Relaxed structures: Pm-3m NiAl(110) on Pm-3m ScRh3(110)

2 cells of NiAl(110) on 1 of ScRh3(110), with [1-10] along [001]; the film is strained by −3.7% and −3.7% in the plane and +2.2% along its normal. The learned potential PET-MAD placed the film on the substrate, for up to three pairs of terminations. DFT then relaxed up to 6 Å on each side of the interface, with the rest of the substrate held and the rest of the film rigid, and the same atoms of each slab alone.

The interface (12 Al, 12 Ni, 15 Rh and 5 Sc atoms), relaxed in r2SCAN+rVV10:
44
Lattice="3.8909 0 0 0 5.5025 0 0 0 38.4" pbc="T T F"
Sc 0.005 2.753 6.928
Rh 0.004 5.499 6.96
Rh 1.948 1.361 8.195
Rh 1.948 4.136 8.196
Rh 0.002 2.75 9.547
Sc 0 0.001 9.614
Rh 1.946 1.377 10.95
Rh 1.945 4.119 10.95
Rh 0 0 12.322
Sc 0 2.751 12.322
Rh 1.945 1.376 13.698
Rh 1.945 4.127 13.698
Sc 0 0.002 15.111
Rh 0 2.752 15.055
Rh 1.945 1.396 16.43
Rh 1.945 4.11 16.43
Sc 3.89 2.755 17.805
Rh 0 0.002 17.858
Rh 1.945 1.347 19.12
Rh 1.945 4.159 19.122
Al 3.89 1.375 20.792
Al 3.89 4.13 20.794
Ni 1.945 0.002 21.312
Ni 1.945 2.752 21.27
Ni 3.89 0.001 23.068
Ni 3.89 2.752 23.067
Al 1.945 1.384 23.241
Al 1.945 4.121 23.241
Al 0 1.377 25.209
Al 0 4.128 25.209
Ni 1.945 0.001 25.269
Ni 1.945 2.753 25.27
Ni 0 0.001 27.322
Al 1.945 1.377 27.314
Ni 0 2.752 27.322
Al 1.945 4.128 27.314
Ni 1.945 0.001 29.339
Ni 1.945 2.752 29.339
Al 3.89 1.377 29.378
Al 3.89 4.128 29.378
Ni 3.889 0.002 31.339
Ni 3.889 2.753 31.339
Al 1.944 1.378 31.537
Al 1.944 4.13 31.537

The slab of Pm-3m ScRh3(110) alone (15 Rh and 5 Sc atoms), relaxed in r2SCAN+rVV10:
20
Lattice="3.8909 0 0 0 5.5025 0 0 0 25.6" pbc="T T F"
Sc 0.005 2.753 6.738
Rh 0.004 5.499 6.77
Rh 1.948 1.361 8.005
Rh 1.948 4.136 8.006
Sc 0 0.001 9.424
Rh 0.002 2.75 9.357
Rh 1.946 1.377 10.76
Rh 1.945 4.119 10.76
Rh 0 0 12.132
Sc 0 2.751 12.132
Rh 1.945 1.376 13.508
Rh 1.945 4.127 13.508
Sc 0 0.001 14.9
Rh 0 2.752 14.858
Rh 1.945 1.395 16.242
Rh 1.945 4.11 16.242
Sc 0 2.753 17.622
Rh 3.89 0.001 17.662
Rh 1.945 1.353 18.863
Rh 1.945 4.152 18.863

The strained slab of Pm-3m NiAl(110) alone (12 Al and 12 Ni atoms), relaxed in r2SCAN+rVV10:
24
Lattice="3.8909 0 0 0 5.5025 0 0 0 24" pbc="T T F"
Al 3.889 1.377 6.684
Al 3.889 4.128 6.684
Ni 1.943 0.001 6.957
Ni 1.944 2.752 6.957
Ni 3.889 0.001 8.897
Al 1.944 1.377 8.896
Ni 3.889 2.752 8.897
Al 1.944 4.128 8.896
Ni 1.944 0.001 10.937
Ni 1.944 2.752 10.937
Al 3.89 1.376 10.958
Al 3.89 4.128 10.958
Ni 3.89 0.001 13.031
Al 1.945 1.376 13.023
Ni 3.89 2.752 13.031
Al 1.945 4.128 13.023
Ni 1.944 0 15.048
Ni 1.944 2.752 15.048
Al 3.89 1.377 15.087
Al 3.89 4.128 15.087
Ni 3.888 0.001 17.048
Ni 3.888 2.752 17.048
Al 1.943 1.378 17.246
Al 1.943 4.129 17.246

The interface (12 Al, 12 Ni, 15 Rh and 5 Sc atoms), relaxed in r2SCAN+rVV10:
44
Lattice="3.8909 0 0 0 5.5025 0 0 0 38.4" pbc="T T F"
Rh 1.945 1.411 6.83
Rh 1.947 4.089 6.83
Rh 0.001 2.753 8.024
Sc 0.003 0.004 8.066
Rh 1.947 1.361 9.443
Rh 1.946 4.144 9.444
Rh 0.001 0.002 10.82
Sc 0.002 2.757 10.802
Rh 1.945 1.376 12.181
Rh 1.945 4.127 12.181
Sc 0 0 13.556
Rh 0 2.751 13.556
Rh 1.946 1.387 14.931
Rh 1.946 4.116 14.931
Rh 0 0 16.282
Sc 0 2.752 16.279
Rh 1.946 1.397 17.676
Rh 1.946 4.105 17.676
Sc 0 0 18.924
Rh 0 2.752 19.052
Al 1.946 2.757 20.602
Al 1.946 0.006 21.252
Ni 0 1.411 21.339
Ni 0 4.102 21.338
Al 0.001 0.005 23.306
Ni 1.946 1.41 23.264
Al 0.001 2.756 23.315
Ni 1.946 4.102 23.263
Al 1.947 0.005 25.335
Ni 0.001 1.377 25.352
Al 1.947 2.756 25.359
Ni 0.001 4.135 25.352
Al 0.001 0.005 27.423
Ni 1.947 1.381 27.431
Al 0.001 2.756 27.423
Ni 1.947 4.132 27.431
Ni 0.001 1.381 29.448
Ni 0.001 4.132 29.448
Al 1.946 0.005 29.487
Al 1.946 2.757 29.487
Ni 1.945 1.381 31.448
Ni 1.945 4.132 31.448
Al 3.89 0.007 31.646
Al 3.89 2.758 31.646

The slab of Pm-3m ScRh3(110) alone (15 Rh and 5 Sc atoms), relaxed in r2SCAN+rVV10:
20
Lattice="3.8909 0 0 0 5.5025 0 0 0 25.6" pbc="T T F"
Rh 1.945 1.411 6.738
Rh 1.947 4.089 6.738
Rh 0.001 2.753 7.931
Sc 0.003 0.004 7.974
Rh 1.947 1.361 9.351
Rh 1.946 4.144 9.351
Rh 0.001 0.002 10.728
Sc 0.002 2.757 10.71
Rh 1.945 1.376 12.088
Rh 1.945 4.127 12.088
Sc 0 0 13.464
Rh 0 2.751 13.464
Rh 1.945 1.37 14.831
Rh 1.945 4.133 14.831
Rh 0 0 16.23
Sc 0 2.752 16.192
Rh 1.945 1.39 17.602
Rh 1.945 4.112 17.602
Sc 0 0 18.84
Rh 0 2.751 18.841
